Relaxed structures from a DFT study of NO adsorbed on Co/Si-terminated CoSi(100)

They can include metastable forms and reference structures, such as a clean host or a free molecule. Learned potentials proposed many of the starting structures, and made any amorphous part.

A slab (Co48NOSi48), relaxed in rev-vdW-DF2 with the first 48 atoms held:
98
Lattice="12.4992 0 0 -3.1248 9.3744 0 0 0 22.5" pbc="T T F"
Co 0 2.219 6
Co 6.25 2.219 6
Co 3.125 5.344 6
Co 9.374 5.344 6
Co 0 8.469 6
Co 6.25 8.469 6
Si 0.983 0 6.055
Si 7.232 0 6.055
Si 4.107 3.125 6.055
Si 10.357 3.125 6.055
Si 0.983 6.25 6.055
Si 7.232 6.25 6.055
Si 4.687 0.58 6.874
Si 10.937 0.58 6.874
Co 2.468 1.562 6.929
Co 8.718 1.562 6.929
Si 1.562 3.704 6.874
Si 7.812 3.704 6.874
Co -0.657 4.687 6.929
Co 5.593 4.687 6.929
Si -1.562 6.829 6.874
Si 4.687 6.829 6.874
Co 2.468 7.812 6.929
Co 8.718 7.812 6.929
Co 4.687 2.468 8.21
Co 10.937 2.468 8.21
Co 1.562 5.593 8.21
Co 7.812 5.593 8.21
Co -1.562 8.718 8.21
Co 4.687 8.718 8.21
Si 0.58 1.562 8.264
Si 6.829 1.562 8.264
Si 3.704 4.687 8.264
Si 9.954 4.687 8.264
Si 0.58 7.812 8.264
Si 6.829 7.812 8.264
Co 5.344 0 9.139
Co 11.594 0 9.139
Si 3.125 0.983 9.084
Si 9.374 0.983 9.084
Co 2.219 3.125 9.139
Co 8.469 3.125 9.139
Si 0 4.107 9.084
Si 6.25 4.107 9.084
Co -0.906 6.25 9.139
Co 5.344 6.25 9.139
Si 3.125 7.232 9.084
Si 9.374 7.232 9.084
Co 0.014 2.211 10.422
Co 6.26 2.214 10.425
Co 3.134 5.341 10.426
Co 9.386 5.337 10.424
Co 0.013 8.467 10.424
Co 6.265 8.48 10.434
Si 7.235 0.006 10.502
Si 4.105 3.121 10.492
Si 10.36 3.127 10.491
Si 0.982 6.251 10.493
Si 7.234 6.251 10.487
Si -2.137 9.373 10.494
Si 4.693 0.569 11.304
Si 10.965 0.569 11.292
Co 2.492 1.538 11.317
Si 1.564 3.693 11.303
Si 7.814 3.699 11.303
Co -0.638 4.66 11.304
Co 5.598 4.672 11.291
Si -1.554 6.819 11.299
Si 4.687 6.83 11.303
Co 2.485 7.79 11.311
Co 8.737 7.777 11.312
Co 8.714 1.582 11.365
Co 4.745 2.496 12.622
Co 10.979 2.476 12.602
Co 1.6 5.616 12.608
Co 7.843 5.566 12.604
Co -1.518 8.733 12.608
Co 4.738 8.746 12.625
Si 6.857 1.544 12.838
Si 3.717 4.685 12.831
Si 9.988 4.666 12.821
Si 6.876 7.758 12.842
Si 0.611 1.546 12.85
Si 0.609 7.798 12.857
Si 9.513 0.859 13.436
Co 2.211 3.074 13.406
Si 6.258 4.103 13.44
Co -0.92 6.195 13.401
Co 5.321 6.212 13.416
Co 2.21 9.332 13.408
Co 8.481 9.306 13.395
Si 3.221 0.946 13.479
Si 0.09 4.071 13.473
Si 3.211 7.204 13.478
Si 9.472 7.175 13.472
Co 8.517 3.043 13.643
N 8.529 3.087 15.288
O 8.52 3.151 16.451

A slab (Co48NOSi48), relaxed in rev-vdW-DF2 with the first 48 atoms held:
98
Lattice="12.4992 0 0 -3.1248 9.3744 0 0 0 22.5" pbc="T T F"
Co 0 2.219 6
Co 6.25 2.219 6
Co 3.125 5.344 6
Co 9.374 5.344 6
Co 0 8.469 6
Co 6.25 8.469 6
Si 0.983 0 6.055
Si 7.232 0 6.055
Si 4.107 3.125 6.055
Si 10.357 3.125 6.055
Si 0.983 6.25 6.055
Si 7.232 6.25 6.055
Si 4.687 0.58 6.874
Si 10.937 0.58 6.874
Co 2.468 1.562 6.929
Co 8.718 1.562 6.929
Si 1.562 3.704 6.874
Si 7.812 3.704 6.874
Co -0.657 4.687 6.929
Co 5.593 4.687 6.929
Si -1.562 6.829 6.874
Si 4.687 6.829 6.874
Co 2.468 7.812 6.929
Co 8.718 7.812 6.929
Co 4.687 2.468 8.21
Co 10.937 2.468 8.21
Co 1.562 5.593 8.21
Co 7.812 5.593 8.21
Co -1.562 8.718 8.21
Co 4.687 8.718 8.21
Si 0.58 1.562 8.264
Si 6.829 1.562 8.264
Si 3.704 4.687 8.264
Si 9.954 4.687 8.264
Si 0.58 7.812 8.264
Si 6.829 7.812 8.264
Co 5.344 0 9.139
Co 11.594 0 9.139
Si 3.125 0.983 9.084
Si 9.374 0.983 9.084
Co 2.219 3.125 9.139
Co 8.469 3.125 9.139
Si 0 4.107 9.084
Si 6.25 4.107 9.084
Co -0.906 6.25 9.139
Co 5.344 6.25 9.139
Si 3.125 7.232 9.084
Si 9.374 7.232 9.084
Co 0.018 2.245 10.427
Co 6.265 2.219 10.426
Co 3.138 5.341 10.421
Co 9.39 5.347 10.405
Co 0.013 8.47 10.42
Co 6.257 8.456 10.425
Si 0.985 0.008 10.481
Si 4.113 3.128 10.492
Si 10.36 3.147 10.506
Si 0.971 6.241 10.505
Si 7.24 6.234 10.509
Si 4.107 9.367 10.49
Si 4.698 0.567 11.3
Si 10.932 0.57 11.289
Co 2.488 1.534 11.308
Co 8.729 1.536 11.301
Si 1.586 3.693 11.3
Si 7.837 3.699 11.307
Co 5.627 4.662 11.315
Si -1.571 6.84 11.297
Si 4.695 6.811 11.305
Co 2.482 7.774 11.311
Co 8.721 7.796 11.295
Co -0.68 4.695 11.424
Co 4.733 2.489 12.606
Co 10.987 2.456 12.592
Co 1.601 5.582 12.607
Co 4.726 8.725 12.607
Co -1.517 8.762 12.596
Co 7.907 5.593 12.659
Si 6.851 1.532 12.823
Si 3.736 4.671 12.843
Si 0.62 7.817 12.832
Si 6.857 7.786 12.839
Si 0.614 1.537 12.85
Si 10.003 4.611 13.096
Co 8.437 3.033 13.412
Co 2.244 3.055 13.408
Co 5.341 6.192 13.413
Co -0.913 6.31 13.432
Si 9.429 7.255 13.44
Co 2.221 9.315 13.407
Co 8.444 9.335 13.406
Si 3.234 0.935 13.466
Si 9.458 0.933 13.453
Si 0.151 3.979 13.539
Si 6.344 4.065 13.474
Si 3.214 7.177 13.471
N -1.204 4.816 14.577
O -1.079 5.834 15.391
